Relaxed structures: Ra3SrS4

In Ra3SrS4, every S atom was replaced by O, Se or Te. Each began in the structure of Ra3SrS4, and the atoms and the lattice relaxed within its symmetry.

Ra3SrS4 (Cmmm), relaxed in PBEsol (our DFT code):
{"group": "Cmmm", "cell": {"a": 9.057, "b": 12.79, "c": 4.521}, "sites": [["Ra", "2a", 0, 0, 0], ["Ra", "4f", 0.25, 0.25, 0.5], ["S", "4h", 0.2368, 0.5, 0.5], ["S", "4i", 0, 0.2576, 0], ["Sr", "2b", 0, 0.5, 0]]}

Ra3SrS4 (Cmmm), relaxed in LDA (VASP):
{"group": "Cmmm", "cell": {"a": 8.983, "b": 12.684, "c": 4.483}, "sites": [["Ra", "2a", 0, 0, 0], ["Ra", "4f", 0.25, 0.25, 0.5], ["S", "4h", 0.2362, 0.5, 0.5], ["S", "4i", 0, 0.2579, 0], ["Sr", "2b", 0, 0.5, 0]]}

Ra3SrO4 (Cmmm), relaxed in PBEsol (our DFT code):
{"group": "Cmmm", "cell": {"a": 7.858, "b": 11.081, "c": 3.915}, "sites": [["O", "4h", 0.2365, 0.5, 0.5], ["O", "4i", 0, 0.2589, 0], ["Ra", "2a", 0, 0, 0], ["Ra", "4f", 0.25, 0.25, 0.5], ["Sr", "2b", 0, 0.5, 0]]}

Ra3SrO4 (Cmmm), relaxed in LDA (VASP):
{"group": "Cmmm", "cell": {"a": 7.787, "b": 10.981, "c": 3.88}, "sites": [["O", "4h", 0.2363, 0.5, 0.5], ["O", "4i", 0, 0.2599, 0], ["Ra", "2a", 0, 0, 0], ["Ra", "4f", 0.25, 0.25, 0.5], ["Sr", "2b", 0, 0.5, 0]]}

Ra3SrSe4 (Cmmm), relaxed in PBEsol (our DFT code):
{"group": "Cmmm", "cell": {"a": 9.368, "b": 13.234, "c": 4.679}, "sites": [["Ra", "2a", 0, 0, 0], ["Ra", "4f", 0.25, 0.25, 0.5], ["Se", "4h", 0.237, 0.5, 0.5], ["Se", "4i", 0, 0.2572, 0], ["Sr", "2b", 0, 0.5, 0]]}

Ra3SrSe4 (Cmmm), relaxed in LDA (VASP):
{"group": "Cmmm", "cell": {"a": 9.287, "b": 13.118, "c": 4.637}, "sites": [["Ra", "2a", 0, 0, 0], ["Ra", "4f", 0.25, 0.25, 0.5], ["Se", "4h", 0.2364, 0.5, 0.5], ["Se", "4i", 0, 0.2576, 0], ["Sr", "2b", 0, 0.5, 0]]}

Ra3SrTe4 (Cmmm), relaxed in PBEsol (our DFT code):
{"group": "Cmmm", "cell": {"a": 9.928, "b": 14.032, "c": 4.962}, "sites": [["Ra", "2a", 0, 0, 0], ["Ra", "4f", 0.25, 0.25, 0.5], ["Sr", "2b", 0, 0.5, 0], ["Te", "4h", 0.2371, 0.5, 0.5], ["Te", "4i", 0, 0.2569, 0]]}

Ra3SrTe4 (Cmmm), relaxed in LDA (VASP):
{"group": "Cmmm", "cell": {"a": 9.84, "b": 13.905, "c": 4.916}, "sites": [["Ra", "2a", 0, 0, 0], ["Ra", "4f", 0.25, 0.25, 0.5], ["Sr", "2b", 0, 0.5, 0], ["Te", "4h", 0.2365, 0.5, 0.5], ["Te", "4i", 0, 0.2572, 0]]}

Ra3SrSe4 (Cmmm), held on the lattice of Ra3SrS4, relaxed in r2SCAN (our DFT code):
{"group": "Cmmm", "cell": {"a": 9.185, "b": 12.97, "c": 4.584}, "sites": [["Ra", "2a", 0, 0, 0], ["Ra", "4f", 0.25, 0.25, 0.5], ["Se", "4h", 0.2353, 0.5, 0.5], ["Se", "4i", 0, 0.2582, 0], ["Sr", "2b", 0, 0.5, 0]]}

Ra3SrSe4 (Cmmm), held on the lattice of Ra3SrS4, relaxed in PBEsol (our DFT code):
{"group": "Cmmm", "cell": {"a": 9.057, "b": 12.79, "c": 4.521}, "sites": [["Ra", "2a", 0, 0, 0], ["Ra", "4f", 0.25, 0.25, 0.5], ["Se", "4h", 0.2353, 0.5, 0.5], ["Se", "4i", 0, 0.2582, 0], ["Sr", "2b", 0, 0.5, 0]]}

Ra3SrSe4 (Cmmm), held on the lattice of Ra3SrS4, relaxed in LDA (VASP):
{"group": "Cmmm", "cell": {"a": 8.983, "b": 12.684, "c": 4.483}, "sites": [["Ra", "2a", 0, 0, 0], ["Ra", "4f", 0.25, 0.25, 0.5], ["Se", "4h", 0.2347, 0.5, 0.5], ["Se", "4i", 0, 0.2586, 0], ["Sr", "2b", 0, 0.5, 0]]}
